Relaxed crystal structures

RbCd(NO2)3 (R3), relaxed in PBE:
{"group": "R3", "cell": {"a": 7.827, "c": 9.431}, "sites": [["Rb", "3a", 0, 0, 0], ["Cd", "3a", 0, 0, 0.47], ["N", "9b", 0.1745, 0.3868, 0.312], ["O", "9b", 0.0087, 0.2357, 0.2888], ["O", "9b", 0.1092, 0.731, 0.4155]]}

Rb2SiO3 (Cmcm), relaxed in PBE:
{"group": "Cmcm", "cell": {"a": 12.267, "b": 6.772, "c": 5.53}, "sites": [["Rb", "8g", 0.155, 0.3112, 0.25], ["Si", "4c", 0, 0.8524, 0.25], ["O", "4a", 0, 0, 0], ["O", "8g", 0.1131, 0.7293, 0.25]]}

RbLiMoO4 (P63), relaxed in PBE:
{"group": "P6_3", "cell": {"a": 5.643, "c": 9.663}, "sites": [["Rb", "2a", 0, 0, 0], ["Mo", "2b", "1/3", "2/3", 0.2241], ["Li", "2b", "1/3", "2/3", 0.8382], ["O", "2b", "1/3", "2/3", 0.04], ["O", "6c", 0.3585, 0.3815, 0.2832]]}

RbSiBO4 (P63), relaxed in PBE:
{"group": "P6_3", "cell": {"a": 4.988, "c": 8.221}, "sites": [["Rb", "2a", 0, 0, 0], ["Si", "2b", "1/3", "2/3", 0.2023], ["B", "2b", "1/3", "2/3", 0.8222], ["O", "2b", "1/3", "2/3", 1.0038], ["O", "6c", 0.4404, 0.4231, 0.2646]]}

RbSi2BO6 (Cc), relaxed in PBE:
{"group": "Cc", "cell": {"a": 7.131, "b": 15.285, "c": 4.947, "beta": 91.31}, "sites": [["Rb", "4a", 0.5, 0.9165, 0.19], ["Si", "4a", -0.0067, 0.0611, 0.1836], ["Si", "4a", 0.694, 0.2179, 0.1716], ["B", "4a", 0.2845, 0.1859, 0.1734], ["O", "4a", -0.0447, 0.0249, 0.8744], ["O", "4a", 0.205, 0.0968, 0.2389], ["O", "4a", 0.8323, 0.1334, 0.2421], ["O", "4a", 0.4887, 0.1724, 0.2064], ["O", "4a", 0.215, 0.2531, 0.3574], ["O", "4a", 0.2354, 0.2045, -0.1128]]}

RbB3O5 (Fdd2), relaxed in PBE:
{"group": "Fdd2", "cell": {"a": 9.526, "b": 7.105, "c": 15.186}, "sites": [["Rb", "8a", 0, 0, 0.61], ["B", "8a", 0, 0, 0.0336], ["B", "16b", 0.1237, 0.0385, 0.1771], ["O", "16b", 0.1273, 0.0283, 0.0877], ["O", "8a", 0, 0, 0.223], ["O", "16b", 0.2416, 0.0806, 0.2255]]}

RbSiBO4 (F-43m), relaxed in PBE:
{"group": "F-43m", "cell": {"a": 7.185}, "sites": [["Rb", "4a", 0, 0, 0], ["Si", "4b", 0.5, 0.5, 0.5], ["B", "4c", 0.25, 0.25, 0.25], ["O", "16e", 0.3691, 0.3691, 0.3691]]}

NaSiBO4 (Pc), relaxed in PBE:
{"group": "Pn", "cell": {"a": 6.753, "b": 4.838, "c": 4.763, "beta": 90.23}, "sites": [["Na", "2a", 0.125, 0.2517, 0.5], ["Si", "2a", 0.1278, 0.7859, 0.0093], ["B", "2a", 0.8778, 0.7134, 0.509], ["O", "2a", 0.0562, 0.7709, 0.3381], ["O", "2a", 0.9344, 0.7338, 0.8089], ["O", "2a", 0.2113, 0.0982, 0.9469], ["O", "2a", 0.3098, 0.5718, 0.9457]]}

RbLiWO4 (P63), relaxed in PBE:
{"group": "P6_3", "cell": {"a": 5.665, "c": 9.718}, "sites": [["Rb", "2a", 0, 0, 0], ["W", "2b", "1/3", "2/3", 0.2285], ["Li", "2b", "1/3", "2/3", 0.8435], ["O", "2b", "1/3", "2/3", 0.0441], ["O", "6c", 0.3606, 0.3818, 0.2881]]}

RbSiBO4 (P31c), relaxed in PBE:
{"group": "P31c", "cell": {"a": 4.987, "c": 8.218}, "sites": [["Rb", "2a", 0, 0, 0], ["Si", "2b", "1/3", "2/3", 0.2023], ["B", "2b", "1/3", "2/3", 0.8221], ["O", "2b", "1/3", "2/3", 0.0037], ["O", "6c", 0.4401, 0.4228, 0.2645]]}
